Relaxed structures from a DFT study of an adlayer of C6H6 on Si-terminated C54-TiSi2(111)

They can include metastable forms and reference structures, such as a clean host or a free molecule. Learned potentials proposed many of the starting structures, and made any amorphous part.

A slab (C36H36Si64Ti32), relaxed in rev-vdW-DF2 with the first 40 atoms held:
168
Lattice="13.9682 0 0 -5.9337 13.0041 0 0 0 25" pbc="T T F"
Si 10.981 0.555 6
Si 1.509 2.181 6
Si 6.006 3.806 6
Si 10.502 5.432 6
Si 1.03 7.057 6
Si 5.526 8.683 6
Si -3.946 10.308 6
Si 0.551 11.934 6
Si 8.08 1.548 6.934
Si -1.392 3.174 6.934
Si 3.104 4.799 6.934
Si 7.601 6.425 6.934
Si -1.871 8.05 6.934
Si 2.625 9.676 6.934
Si 7.122 11.301 6.934
Si -2.35 12.927 6.934
Ti 13.449 0.798 7.256
Ti 3.977 2.423 7.256
Ti 8.473 4.049 7.256
Ti -0.999 5.674 7.256
Ti 3.498 7.3 7.256
Ti 7.994 8.925 7.256
Ti -1.478 10.551 7.256
Ti 3.019 12.176 7.256
Ti 6.051 0.165 8.19
Ti 10.548 1.791 8.19
Ti 1.076 3.416 8.19
Ti 5.572 5.042 8.19
Ti 10.068 6.667 8.19
Ti 0.597 8.293 8.19
Ti 5.093 9.918 8.19
Ti -4.379 11.544 8.19
Si 1.948 1.04 8.512
Si 6.445 2.666 8.512
Si 10.941 4.291 8.512
Si 1.469 5.917 8.512
Si 5.965 7.542 8.512
Si -3.506 9.168 8.512
Si 0.99 10.793 8.512
Si 5.486 12.419 8.512
Si -1.933 11.854 9.435
Si 8.508 0.448 9.461
Si 13.007 2.075 9.458
Si 3.525 3.713 9.453
Si 8.02 5.33 9.453
Si -1.44 6.954 9.465
Si 3.031 8.581 9.472
Si 7.535 10.201 9.451
Si 4.338 1.305 9.729
Si 8.833 2.916 9.736
Si -0.636 4.538 9.732
Si 3.864 6.177 9.736
Si 8.342 7.801 9.723
Si -1.131 9.427 9.748
Si 3.379 11.042 9.743
Si 7.876 12.667 9.728
Si 10.916 0.66 10.537
Si 1.448 2.298 10.544
Si 5.936 3.918 10.547
Si 10.435 5.531 10.534
Si 0.954 7.138 10.491
Si 0.452 12.035 10.543
Si 5.44 8.797 10.552
Si -3.995 10.443 10.584
Ti 6.823 1.528 11.136
Ti 11.312 3.145 11.134
Ti 6.333 6.409 11.126
Ti -3.142 8.029 11.097
Ti 5.871 11.283 11.14
Ti -3.602 12.925 11.123
Ti 1.841 4.781 11.152
Ti 1.302 9.634 11.2
Ti 13.394 0.904 11.903
Ti 3.89 2.574 11.898
Ti 8.387 4.17 11.893
Ti -1.088 5.81 11.885
Ti 3.423 7.434 11.898
Ti 7.921 9.035 11.908
Ti -1.57 10.733 11.876
Ti 2.951 12.302 11.901
Si -0.28 3.454 12.235
Si 8.72 6.691 12.221
Si 4.709 0.247 12.252
Si 9.194 1.841 12.289
Si 4.233 5.097 12.264
Si 3.743 9.966 12.275
Si 8.357 11.552 12.26
Si -1.055 8.313 12.745
Si 1.043 7.133 12.811
Si 11.086 0.474 12.893
Si 1.603 2.103 12.913
Si 6.102 3.695 12.914
Si 10.592 5.312 12.891
Si 5.634 8.554 12.913
Si 0.672 11.862 12.898
Si -3.858 9.928 12.95
H -1.623 10.886 13.904
C -2.457 10.184 14.277
C -1.744 8.831 14.524
H -2.489 8.028 14.735
H 5.925 10.98 14.671
H 3.531 6.489 14.983
H 7.769 5.835 15.087
H 11.758 3.067 15.243
H -1.086 5.288 15.298
H 2.218 8.581 15.301
C -2.894 10.893 15.532
H -3.741 11.585 15.495
H 3.994 1.309 15.602
C -1.174 3.147 15.586
C -0.539 4.393 15.608
C -0.81 8.925 15.684
C 6.032 11.381 15.682
H 4.071 12.274 15.688
C 8.504 6.233 15.792
C 3.765 7.161 15.815
H 0.001 8.194 15.766
H -0.322 12.434 15.814
H 12.996 1.026 15.945
C 5.023 1.505 15.915
H 9.631 4.392 15.885
H 7.572 8.176 15.895
H 8.023 10.594 15.937
C 5.933 0.452 16.022
C -0.481 2 15.975
C 0.791 4.493 16.024
H 1.29 5.465 16.042
C 3.019 8.329 16
H 4.725 3.637 16.114
C 5.434 2.81 16.199
C 9.554 5.424 16.237
C 8.397 7.55 16.242
C 4.988 12.107 16.259
C 7.253 0.703 16.402
C 0.849 2.101 16.39
C 1.484 3.346 16.417
C 7.209 11.16 16.397
H 5.414 5.959 16.525
H 2.026 12.878 16.475
C 6.751 3.059 16.592
H 1.392 1.203 16.698
C 7.664 2.006 16.686
C 4.818 6.861 16.681
C -1.01 9.829 16.67
C -2.164 10.719 16.653
H 2.519 3.424 16.753
H 7.072 4.076 16.823
H 8.696 2.204 16.985
C 10.497 5.931 17.135
C 9.34 8.056 17.138
C 3.317 9.185 17.061
H 2.737 10.1 17.201
H 11.316 5.299 17.482
H 9.26 9.086 17.49
H -0.34 9.854 17.533
C 10.39 7.25 17.583
H -2.426 11.255 17.569
C 5.12 12.61 17.555
C 5.121 7.724 17.736
C 7.341 11.66 17.695
C 4.37 8.884 17.928
H 10.239 0.176 18.009
H -2.839 7.651 18.278
H 8.262 11.489 18.257
C 6.296 12.384 18.274
H 5.955 7.495 18.403
H 4.617 9.567 18.743
H 6.402 12.781 19.285

A slab (C36H36Si64Ti32), relaxed in rev-vdW-DF2 with the first 40 atoms held:
168
Lattice="13.9682 0 0 -5.9337 13.0041 0 0 0 25" pbc="T T F"
Si 10.981 0.555 6
Si 1.509 2.181 6
Si 6.006 3.806 6
Si 10.502 5.432 6
Si 1.03 7.057 6
Si 5.526 8.683 6
Si -3.946 10.308 6
Si 0.551 11.934 6
Si 8.08 1.548 6.934
Si -1.392 3.174 6.934
Si 3.104 4.799 6.934
Si 7.601 6.425 6.934
Si -1.871 8.05 6.934
Si 2.625 9.676 6.934
Si 7.122 11.301 6.934
Si -2.35 12.927 6.934
Ti 13.449 0.798 7.256
Ti 3.977 2.423 7.256
Ti 8.473 4.049 7.256
Ti -0.999 5.674 7.256
Ti 3.498 7.3 7.256
Ti 7.994 8.925 7.256
Ti -1.478 10.551 7.256
Ti 3.019 12.176 7.256
Ti 6.051 0.165 8.19
Ti 10.548 1.791 8.19
Ti 1.076 3.416 8.19
Ti 5.572 5.042 8.19
Ti 10.068 6.667 8.19
Ti 0.597 8.293 8.19
Ti 5.093 9.918 8.19
Ti -4.379 11.544 8.19
Si 1.948 1.04 8.512
Si 6.445 2.666 8.512
Si 10.941 4.291 8.512
Si 1.469 5.917 8.512
Si 5.965 7.542 8.512
Si -3.506 9.168 8.512
Si 0.99 10.793 8.512
Si 5.486 12.419 8.512
Si -1.932 11.854 9.435
Si 8.508 0.448 9.46
Si 13.007 2.076 9.458
Si 3.525 3.714 9.453
Si 8.021 5.33 9.455
Si -1.44 6.953 9.465
Si 3.033 8.582 9.472
Si 7.535 10.2 9.452
Si 4.337 1.306 9.727
Si 8.833 2.917 9.737
Si -0.634 4.538 9.731
Si 3.866 6.176 9.738
Si 8.344 7.8 9.726
Si -1.132 9.429 9.748
Si 3.379 11.043 9.744
Si 7.876 12.666 9.726
Si 10.916 0.661 10.534
Si 1.449 2.298 10.544
Si 5.935 3.919 10.547
Si 10.435 5.531 10.534
Si 0.959 7.139 10.49
Si 0.453 12.034 10.545
Si 5.442 8.798 10.55
Si -3.993 10.443 10.583
Ti 6.823 1.528 11.133
Ti 11.313 3.146 11.137
Ti 6.334 6.411 11.126
Ti -3.142 8.029 11.092
Ti 5.871 11.286 11.142
Ti -3.601 12.924 11.121
Ti 1.841 4.781 11.154
Ti 1.303 9.633 11.2
Ti 13.398 0.904 11.897
Ti 3.889 2.576 11.895
Ti 8.386 4.172 11.896
Ti -1.084 5.807 11.884
Ti 3.427 7.436 11.896
Ti 7.921 9.038 11.908
Ti -1.57 10.735 11.881
Ti 2.952 12.307 11.901
Si 4.711 0.249 12.248
Si -0.277 3.451 12.232
Si 8.716 6.694 12.234
Si 9.193 1.843 12.286
Si 4.23 5.1 12.277
Si 3.74 9.971 12.271
Si 8.357 11.553 12.258
Si -1.037 8.316 12.721
Si 1.051 7.12 12.811
Si 11.092 0.488 12.89
Si 1.604 2.098 12.914
Si 6.099 3.688 12.91
Si 10.593 5.324 12.892
Si 5.63 8.568 12.913
Si -3.859 9.931 12.949
Si 0.674 11.87 12.903
H -1.644 10.896 13.93
C -2.459 10.167 14.286
C -1.736 8.813 14.495
H -2.487 8.009 14.675
H 5.735 11.144 14.762
H 6.973 5.866 15.132
H 3.383 6.657 15.147
H 2.263 8.883 15.066
H 11.997 3.121 15.245
H 4.165 0.507 15.407
H -1.195 5.481 15.44
H -3.768 11.512 15.538
C -0.973 3.339 15.635
H 8.749 4.194 15.619
C -2.921 10.818 15.563
C -0.535 4.662 15.741
C 7.86 6.161 15.699
H 0.019 8.165 15.723
C -0.818 8.869 15.672
C 5.98 11.595 15.728
H 4.263 2.966 15.754
H 4.162 12.757 15.816
C 5.044 0.957 15.875
H -0.47 1.257 15.919
C 3.577 7.397 15.931
H 7.211 8.206 15.933
C 2.942 8.642 15.888
H 7.865 10.563 15.892
C -0.129 2.291 16.009
C 8.86 5.223 15.969
C 5.097 2.338 16.076
C 8 7.478 16.138
H 0.138 12.075 16.114
C 0.744 4.939 16.228
C 6.114 0.151 16.271
H 1.089 5.972 16.318
C 5.093 12.495 16.325
C 7.173 11.261 16.369
C 1.153 2.568 16.492
C 1.587 3.892 16.605
C 6.216 2.911 16.685
C 10.002 5.604 16.678
C -1.06 9.712 16.7
C -2.223 10.592 16.695
H 1.815 1.75 16.785
H 6.261 3.99 16.849
C 9.147 7.862 16.837
H 2.699 10.56 16.842
C 7.235 0.726 16.875
H 10.781 4.871 16.895
C 3.191 9.586 16.884
H 2.584 4.113 16.995
H 4.96 6.13 17.005
C 4.459 7.101 16.971
C 7.286 2.106 17.084
C 10.15 6.926 17.105
H 8.069 0.095 17.189
H 9.266 8.894 17.171
C 11.329 0.048 17.569
H 8.158 2.558 17.561
H -2.92 7.229 17.647
H -0.406 9.71 17.576
H -2.51 11.089 17.626
C 7.474 11.815 17.616
C 4.083 9.295 17.918
H 10.64 0.756 18.034
C 4.717 8.052 17.962
H 8.406 11.55 18.122
C 6.584 12.707 18.218
H 4.298 10.045 18.682
H 5.422 7.825 18.764
H 12.756 0.141 19.189

A slab (C36H36Si64Ti32), relaxed in rev-vdW-DF2 with the first 40 atoms held:
168
Lattice="13.9682 0 0 -5.9337 13.0041 0 0 0 25" pbc="T T F"
Si 10.981 0.555 6
Si 1.509 2.181 6
Si 6.006 3.806 6
Si 10.502 5.432 6
Si 1.03 7.057 6
Si 5.526 8.683 6
Si -3.946 10.308 6
Si 0.551 11.934 6
Si 8.08 1.548 6.934
Si -1.392 3.174 6.934
Si 3.104 4.799 6.934
Si 7.601 6.425 6.934
Si -1.871 8.05 6.934
Si 2.625 9.676 6.934
Si 7.122 11.301 6.934
Si -2.35 12.927 6.934
Ti 13.449 0.798 7.256
Ti 3.977 2.423 7.256
Ti 8.473 4.049 7.256
Ti -0.999 5.674 7.256
Ti 3.498 7.3 7.256
Ti 7.994 8.925 7.256
Ti -1.478 10.551 7.256
Ti 3.019 12.176 7.256
Ti 6.051 0.165 8.19
Ti 10.548 1.791 8.19
Ti 1.076 3.416 8.19
Ti 5.572 5.042 8.19
Ti 10.068 6.667 8.19
Ti 0.597 8.293 8.19
Ti 5.093 9.918 8.19
Ti -4.379 11.544 8.19
Si 1.948 1.04 8.512
Si 6.445 2.666 8.512
Si 10.941 4.291 8.512
Si 1.469 5.917 8.512
Si 5.965 7.542 8.512
Si -3.506 9.168 8.512
Si 0.99 10.793 8.512
Si 5.486 12.419 8.512
Si -1.932 11.854 9.435
Si 8.509 0.448 9.46
Si 13.006 2.075 9.458
Si 3.525 3.714 9.454
Si 8.02 5.33 9.454
Si -1.441 6.953 9.465
Si 3.032 8.582 9.472
Si 7.535 10.201 9.451
Si 4.337 1.306 9.727
Si 8.832 2.917 9.737
Si -0.635 4.537 9.733
Si 3.864 6.178 9.737
Si 8.343 7.801 9.724
Si -1.131 9.427 9.748
Si 3.379 11.042 9.744
Si 7.875 12.667 9.727
Si 10.916 0.66 10.536
Si 1.447 2.299 10.543
Si 5.937 3.918 10.55
Si 10.434 5.531 10.537
Si 0.954 7.139 10.489
Si 0.453 12.034 10.543
Si 5.44 8.797 10.552
Si -3.995 10.443 10.582
Ti 6.823 1.527 11.131
Ti 11.312 3.146 11.136
Ti 6.335 6.41 11.128
Ti -3.143 8.03 11.095
Ti 5.87 11.284 11.14
Ti -3.602 12.925 11.124
Ti 1.84 4.781 11.153
Ti 1.303 9.634 11.2
Ti 13.394 0.905 11.9
Ti 3.889 2.574 11.895
Ti 8.383 4.171 11.895
Ti -1.09 5.809 11.885
Ti 3.425 7.434 11.904
Ti 7.924 9.037 11.907
Ti -1.569 10.733 11.876
Ti 2.952 12.305 11.902
Si -0.279 3.454 12.238
Si 8.722 6.692 12.226
Si 4.708 0.249 12.251
Si 9.192 1.843 12.288
Si 4.235 5.095 12.258
Si 3.743 9.968 12.277
Si 8.354 11.555 12.258
Si -1.053 8.314 12.737
Si 1.04 7.129 12.806
Si 11.087 0.481 12.892
Si 1.604 2.104 12.912
Si 6.099 3.68 12.916
Si 10.59 5.309 12.896
Si 5.636 8.564 12.914
Si -3.855 9.939 12.947
Si 0.672 11.87 12.899
H -1.613 10.883 13.905
C -2.45 10.184 14.275
C -1.75 8.822 14.513
H -2.506 8.024 14.698
H 5.842 11.114 14.69
H 3.245 6.47 14.928
H 7.624 5.502 15.117
H 2.176 8.689 15.315
H 4.364 0.784 15.382
H 11.94 2.726 15.395
H -1.291 5.106 15.368
C -2.886 10.888 15.533
H -3.718 11.598 15.494
C -1.004 2.986 15.679
C -0.589 4.32 15.658
C 3.628 7.135 15.708
H 7.687 7.929 15.65
C -0.836 8.883 15.691
H 7.964 10.384 15.742
C 6.09 11.451 15.699
C 8.41 5.899 15.765
H -0.037 8.139 15.774
C 5.259 1.112 15.918
H 4.665 3.187 15.94
C 3.021 8.373 15.933
H 4.283 12.611 15.919
H -0.428 0.936 16.045
C -0.107 1.979 16.041
H 9.351 3.975 16.042
C 0.721 4.65 16.013
H 1.047 5.693 16.004
H 0.17 12.131 16.039
C 8.45 7.263 16.06
C 5.428 2.462 16.234
C 6.237 0.183 16.281
C 9.383 5.041 16.284
H 5.216 5.787 16.279
C 7.281 11.034 16.295
C 1.206 2.31 16.391
C 1.617 3.647 16.383
C 5.212 12.285 16.394
C 4.732 6.748 16.471
H 1.91 1.524 16.677
H 2.637 3.91 16.672
C -1.041 9.772 16.689
C -2.175 10.688 16.663
C 6.567 2.882 16.924
C 9.464 7.768 16.876
C 3.511 9.218 16.928
C 7.38 0.604 16.964
C 10.39 5.545 17.11
H 9.506 8.836 17.099
H 3.043 10.191 17.097
H 6.7 3.935 17.178
C 7.544 1.952 17.288
H 2.207 12.879 17.252
C 10.432 6.911 17.403
H 11.149 4.875 17.519
C 5.225 7.598 17.463
H -0.387 9.773 17.565
H -2.438 11.225 17.578
C 7.591 11.444 17.594
C 4.614 8.832 17.693
C 5.521 12.694 17.693
H 8.434 2.283 17.829
H -2.742 7.309 18.038
H 6.098 7.302 18.049
H 8.522 11.117 18.064
H 10.772 0.345 18.239
C 6.709 12.271 18.295
H 5.011 9.505 18.455
H 6.953 12.593 19.308

A slab (C36H36Si64Ti32), relaxed in rev-vdW-DF2 with the first 40 atoms held:
168
Lattice="13.9682 0 0 -5.9337 13.0041 0 0 0 25" pbc="T T F"
Si 10.981 0.555 6
Si 1.509 2.181 6
Si 6.006 3.806 6
Si 10.502 5.432 6
Si 1.03 7.057 6
Si 5.526 8.683 6
Si -3.946 10.308 6
Si 0.551 11.934 6
Si 8.08 1.548 6.934
Si -1.392 3.174 6.934
Si 3.104 4.799 6.934
Si 7.601 6.425 6.934
Si -1.871 8.05 6.934
Si 2.625 9.676 6.934
Si 7.122 11.301 6.934
Si -2.35 12.927 6.934
Ti 13.449 0.798 7.256
Ti 3.977 2.423 7.256
Ti 8.473 4.049 7.256
Ti -0.999 5.674 7.256
Ti 3.498 7.3 7.256
Ti 7.994 8.925 7.256
Ti -1.478 10.551 7.256
Ti 3.019 12.176 7.256
Ti 6.051 0.165 8.19
Ti 10.548 1.791 8.19
Ti 1.076 3.416 8.19
Ti 5.572 5.042 8.19
Ti 10.068 6.667 8.19
Ti 0.597 8.293 8.19
Ti 5.093 9.918 8.19
Ti -4.379 11.544 8.19
Si 1.948 1.04 8.512
Si 6.445 2.666 8.512
Si 10.941 4.291 8.512
Si 1.469 5.917 8.512
Si 5.965 7.542 8.512
Si -3.506 9.168 8.512
Si 0.99 10.793 8.512
Si 5.486 12.419 8.512
Si -1.933 11.856 9.433
Si 8.509 0.449 9.46
Si 13.007 2.075 9.458
Si 3.525 3.715 9.456
Si 8.021 5.33 9.453
Si -1.441 6.952 9.466
Si 3.033 8.582 9.472
Si 7.535 10.201 9.452
Si 4.338 1.308 9.732
Si 8.833 2.918 9.737
Si -0.633 4.535 9.738
Si 3.863 6.18 9.735
Si 8.342 7.803 9.723
Si -1.132 9.428 9.744
Si 3.381 11.042 9.746
Si 7.877 12.667 9.726
Si 10.916 0.659 10.535
Si 1.447 2.299 10.549
Si 10.435 5.529 10.539
Si 0.952 7.142 10.483
Si 0.452 12.035 10.535
Si 5.941 3.917 10.55
Si 5.439 8.8 10.553
Si -3.993 10.443 10.582
Ti 6.824 1.527 11.133
Ti 11.314 3.144 11.135
Ti 6.333 6.411 11.126
Ti -3.142 8.03 11.094
Ti 5.872 11.286 11.145
Ti -3.599 12.925 11.121
Ti 1.838 4.785 11.158
Ti 1.306 9.632 11.199
Ti 13.395 0.907 11.896
Ti 3.894 2.572 11.905
Ti 8.384 4.175 11.896
Ti -1.087 5.808 11.887
Ti 3.431 7.436 11.909
Ti 7.928 9.04 11.908
Ti -1.567 10.735 11.871
Ti 2.956 12.305 11.9
Si -0.284 3.455 12.248
Si 4.241 5.092 12.236
Si 8.715 6.694 12.221
Si 4.71 0.248 12.261
Si 9.19 1.845 12.287
Si 3.743 9.969 12.292
Si 8.361 11.557 12.255
Si -1.035 8.319 12.716
Si 1.048 7.123 12.798
Si 11.088 0.49 12.892
Si 1.604 2.102 12.917
Si 6.104 3.684 12.92
Si 10.593 5.316 12.896
Si 5.642 8.57 12.921
Si -3.846 9.941 12.948
Si 0.675 11.856 12.882
H -1.598 10.899 13.887
C -2.425 10.191 14.265
C -1.709 8.837 14.496
H -2.452 8.033 14.703
H 5.796 11.317 14.83
H 8.779 7.361 15.119
H 11.623 3.231 15.234
H 4.016 5.184 15.273
H -0.591 1.495 15.532
C -2.847 10.893 15.527
H -3.675 11.607 15.494
H 8.042 0.23 15.606
H 8.705 4.918 15.556
C 4.126 6.221 15.599
H 2.004 6.589 15.599
H 8.049 10.661 15.618
C -1.403 3.488 15.728
H 6.286 6.144 15.671
H 0.053 8.196 15.705
C -0.769 8.917 15.652
H -0.202 12.337 15.746
C 5.395 6.755 15.833
C 2.991 7.017 15.78
C 6.18 11.725 15.769
C 7.22 0.89 15.89
C -0.416 2.513 15.889
C 5.919 0.388 15.953
H 8.48 2.625 16.113
H -1.964 5.547 16.08
C 9.119 6.968 16.083
C 7.461 2.235 16.172
C -1.187 4.787 16.196
C 3.124 8.342 16.203
C 7.448 11.35 16.217
H 4.408 12.89 16.178
H 3.838 0.836 16.309
C 4.856 1.232 16.28
C 9.072 5.595 16.333
C 5.528 8.077 16.263
H 2.238 8.969 16.334
C 0.792 2.839 16.51
C 6.402 3.077 16.521
H 6.52 8.491 16.459
C 4.391 8.868 16.455
C 5.4 12.598 16.531
H 1.562 2.074 16.636
C 5.098 2.577 16.568
C -2.124 10.694 16.649
C -0.976 9.797 16.658
H 4.271 3.239 16.831
H 6.592 4.124 16.763
C 0.016 5.108 16.827
H 4.498 9.898 16.797
H 9.643 8.912 16.863
C 1.009 4.136 16.98
C 9.597 7.84 17.062
H 0.175 6.117 17.212
C 7.936 11.849 17.427
H 1.949 4.393 17.472
H -0.306 9.815 17.522
C 9.5 5.095 17.564
H -2.379 11.227 17.57
C 11.821 0.092 17.741
H 9.467 4.022 17.763
H -5.043 11.548 17.782
C 7.156 12.721 18.189
H 11.214 0.78 18.332
C 10.033 7.339 18.29
C 9.982 5.967 18.542
H 13.472 0.11 19.132
H -3.553 8.021 19.053
H 10.324 5.574 19.501

A slab (C42H42Si64Ti32), relaxed in rev-vdW-DF2 with the first 40 atoms held:
180
Lattice="13.9682 0 0 -5.9337 13.0041 0 0 0 25" pbc="T T F"
Si 10.981 0.555 6
Si 1.509 2.181 6
Si 6.006 3.806 6
Si 10.502 5.432 6
Si 1.03 7.057 6
Si 5.526 8.683 6
Si -3.946 10.308 6
Si 0.551 11.934 6
Si 8.08 1.548 6.934
Si -1.392 3.174 6.934
Si 3.104 4.799 6.934
Si 7.601 6.425 6.934
Si -1.871 8.05 6.934
Si 2.625 9.676 6.934
Si 7.122 11.301 6.934
Si -2.35 12.927 6.934
Ti 13.449 0.798 7.256
Ti 3.977 2.423 7.256
Ti 8.473 4.049 7.256
Ti -0.999 5.674 7.256
Ti 3.498 7.3 7.256
Ti 7.994 8.925 7.256
Ti -1.478 10.551 7.256
Ti 3.019 12.176 7.256
Ti 6.051 0.165 8.19
Ti 10.548 1.791 8.19
Ti 1.076 3.416 8.19
Ti 5.572 5.042 8.19
Ti 10.068 6.667 8.19
Ti 0.597 8.293 8.19
Ti 5.093 9.918 8.19
Ti -4.379 11.544 8.19
Si 1.948 1.04 8.512
Si 6.445 2.666 8.512
Si 10.941 4.291 8.512
Si 1.469 5.917 8.512
Si 5.965 7.542 8.512
Si -3.506 9.168 8.512
Si 0.99 10.793 8.512
Si 5.486 12.419 8.512
Si 8.497 0.468 9.43
Si 7.987 5.352 9.446
Si -1.965 11.838 9.416
Si 13.001 2.071 9.452
Si 3.518 3.687 9.473
Si -1.462 6.967 9.451
Si 3.025 8.577 9.456
Si 7.526 10.18 9.454
Si 4.334 1.28 9.679
Si 8.8 2.949 9.705
Si -0.645 4.538 9.734
Si 3.857 6.154 9.745
Si 8.363 7.795 9.728
Si -1.134 9.425 9.721
Si 3.356 11.037 9.736
Si 7.846 12.659 9.735
Si 1.389 2.218 10.493
Si 5.971 3.92 10.529
Si 0.958 7.108 10.521
Si 5.391 8.726 10.482
Si 0.483 12.047 10.547
Si 10.954 0.66 10.594
Si 10.456 5.566 10.577
Si -3.987 10.406 10.556
Ti 6.787 1.52 11.034
Ti 11.305 3.16 11.049
Ti 1.787 4.722 11.147
Ti -3.136 8.042 11.088
Ti 1.303 9.606 11.116
Ti 5.793 11.206 11.098
Ti -3.596 12.88 11.12
Ti 6.289 6.421 11.177
Ti 3.897 2.45 11.84
Ti -1.021 5.843 11.87
Ti 3.437 7.423 11.874
Ti 7.985 8.994 11.903
Ti -1.561 10.689 11.888
Ti 2.9 12.333 11.867
Ti 13.352 0.87 11.998
Ti 8.442 4.101 12.023
Si 4.801 0.154 12.206
Si 8.855 6.63 12.207
Si 9.215 1.793 12.252
Si 8.256 11.546 12.256
Si 4.08 5.009 12.598
Si -0.926 8.308 12.607
Si 3.473 9.942 12.633
Si -0.499 3.436 12.654
Si 1.59 2.223 12.811
Si 5.946 3.462 12.847
Si 5.612 8.798 12.804
Si 10.693 4.969 12.907
Si 1.158 6.952 12.91
Si 0.633 11.522 12.87
Si 5.088 12.933 12.928
Si -3.827 10.036 12.962
H 7.834 4.871 13.734
H 12.669 1.505 13.809
H 2.215 4.68 13.942
H 3.559 7.409 13.928
H -1.524 10.834 13.902
H 2.694 12.673 13.873
C 8.42 2.74 14.044
H -1.208 6.034 13.977
C 7.717 12.586 14.039
C 7.377 3.862 14.092
C 12.395 0.445 14.181
H 7.861 1.787 14.187
C 1.978 11.842 14.217
C -1.946 5.22 14.303
C 3.081 5.289 14.303
C 2.688 6.776 14.317
C -2.349 10.121 14.275
C -1.649 8.749 14.404
C 2.845 10.579 14.399
H 7.443 11.554 14.364
C -1.072 3.96 14.475
H -2.405 7.941 14.519
H -4.117 12.967 14.589
H 2.154 9.75 14.66
H 12.249 3.126 14.823
C 0.779 0.115 14.899
H 10.431 2.484 14.97
C 9.435 2.901 15.118
H 7.911 6.946 15.297
H 0.887 3.634 15.533
C 6.948 4.228 15.477
C -0.697 8.691 15.541
H 4.768 10.212 15.5
C 3.829 10.773 15.509
C 1.471 12.406 15.519
H 0.525 12.955 15.543
C 12.063 0.682 15.634
H 3.846 3.653 15.559
C -0.057 4.188 15.554
C 3.482 4.687 15.59
H 5.991 4.736 15.611
C -2.464 5.733 15.623
H 0.011 7.858 15.568
C -2.659 10.759 15.604
H 10.521 6.209 15.686
C 2.449 7.34 15.674
H -3.51 11.432 15.703
H 2.077 8.359 15.765
H 9.516 8.775 15.825
H 11.021 0.746 15.946
C 7.616 7.753 15.973
C 0.487 0.704 16.087
C 9.107 3.468 16.303
H 5.632 6.958 16.314
C 8.513 8.782 16.26
C 13.078 0.822 16.518
C 7.784 4.015 16.519
C 6.341 7.757 16.541
C -0.358 4.987 16.603
C -0.749 9.571 16.566
C 3.518 11.571 16.556
C 2.239 12.266 16.621
H 1.289 1.062 16.738
C -1.663 5.624 16.704
C -1.843 10.524 16.654
C 3.337 5.333 16.77
C 2.763 6.663 16.803
H 9.848 3.531 17.102
C 8.134 9.824 17.109
H 8.835 10.632 17.327
H 0.361 5.118 17.415
C 5.965 8.793 17.399
H -0.037 9.5 17.392
H 4.218 11.675 17.39
H 7.485 4.322 17.524
H 12.86 1.029 17.569
H -2.036 11.014 17.612
H 1.912 12.69 17.574
H 3.624 4.851 17.708
H -1.988 6.018 17.67
C 6.859 9.829 17.679
H 2.594 7.142 17.772
H 4.964 8.798 17.835
H 6.563 10.645 18.342
